Relaxed structures: Im-3m V(100) on Im-3m Ta(100)

5 cells of V(100) on 4 of Ta(100), with [012] along [001]; the film is strained by −1.1% and −1.1% in the plane and +1.2% along its normal. The learned potential PET-MAD placed the film on the substrate, for up to three pairs of terminations. DFT then relaxed up to 6 Å on each side of the interface, with the rest of the substrate held and the rest of the film rigid, and the same atoms of each slab alone.

The interface (Ta28V40), relaxed in r2SCAN+rVV10:
68
Lattice="6.588 0 0 0 6.588 0 0 0 35.84" pbc="T T F"
Ta 3.288 3.293 7.05
Ta 6.582 3.293 7.05
Ta 3.288 6.587 7.05
Ta 6.582 6.587 7.05
Ta 1.643 1.644 8.489
Ta 4.937 1.644 8.489
Ta 1.643 4.938 8.489
Ta 4.937 4.938 8.489
Ta 3.292 3.292 10.156
Ta 6.586 3.292 10.156
Ta 3.292 6.586 10.156
Ta 6.586 6.586 10.156
Ta 1.647 1.647 11.834
Ta 4.941 1.647 11.834
Ta 1.647 4.941 11.834
Ta 4.941 4.941 11.834
Ta 0 0.001 13.491
Ta 3.295 0.001 13.461
Ta 0 3.295 13.461
Ta 3.294 3.295 13.481
Ta 1.669 1.626 15.118
Ta 4.964 1.671 15.118
Ta 1.625 4.921 15.117
Ta 4.92 4.966 15.118
Ta 0.001 0.003 16.71
Ta 3.294 3.297 16.736
Ta 3.294 0.003 16.844
Ta 0 3.297 16.844
V 1.968 1.604 18.287
V 4.986 1.971 18.286
V 1.599 4.624 18.287
V 4.622 4.991 18.286
V 6.582 0 19.234
V 3.293 3.3 19.79
V 4.389 0.618 19.968
V 0.611 2.196 19.966
V 5.977 4.395 19.972
V 2.19 5.985 19.97
V 2.567 1.364 21.448
V 5.234 2.572 21.447
V 1.358 4.028 21.447
V 4.023 5.24 21.446
V 0 0.006 21.642
V 3.299 3.304 22.924
V 4.593 0.679 22.977
V 0.675 2.007 22.978
V 5.923 4.598 22.978
V 2.003 5.926 22.978
V 0.007 0.01 24.458
V 2.642 1.327 24.458
V 5.277 2.645 24.458
V 1.324 3.963 24.458
V 3.96 5.28 24.458
V 4.617 0.669 25.998
V 0.664 1.987 25.998
V 3.3 3.304 25.998
V 5.935 4.622 25.998
V 1.982 5.939 25.998
V 0.005 0.008 27.508
V 2.64 1.325 27.508
V 5.275 2.643 27.508
V 1.323 3.961 27.508
V 3.958 5.278 27.508
V 4.614 0.666 28.871
V 0.661 1.983 28.871
V 3.296 3.301 28.871
V 5.931 4.618 28.871
V 1.979 5.936 28.871

The strained slab of Im-3m V(100) alone (V40), relaxed in r2SCAN+rVV10:
40
Lattice="6.588 0 0 0 6.588 0 0 0 24" pbc="T T F"
V 0.005 0.013 6.908
V 2.64 1.331 6.908
V 5.275 2.648 6.908
V 1.322 3.966 6.908
V 3.958 5.283 6.908
V 4.618 0.673 8.227
V 0.666 1.991 8.227
V 3.301 3.308 8.227
V 5.936 4.626 8.227
V 1.983 5.943 8.227
V 0.008 0.015 9.725
V 2.643 1.333 9.725
V 5.279 2.65 9.725
V 1.326 3.968 9.725
V 3.961 5.285 9.725
V 4.622 0.675 11.264
V 0.669 1.992 11.264
V 3.304 3.31 11.264
V 5.939 4.628 11.264
V 1.986 5.945 11.264
V 0.011 0.016 12.73
V 2.646 1.334 12.73
V 5.281 2.651 12.73
V 1.328 3.969 12.73
V 3.963 5.287 12.73
V 4.621 0.675 14.271
V 0.668 1.993 14.271
V 3.304 3.31 14.271
V 5.939 4.628 14.271
V 1.986 5.945 14.271
V 0.009 0.014 15.78
V 2.644 1.332 15.78
V 5.279 2.649 15.78
V 1.326 3.967 15.78
V 3.962 5.285 15.78
V 4.618 0.672 17.143
V 0.665 1.989 17.143
V 3.3 3.307 17.143
V 5.935 4.625 17.143
V 1.982 5.942 17.143
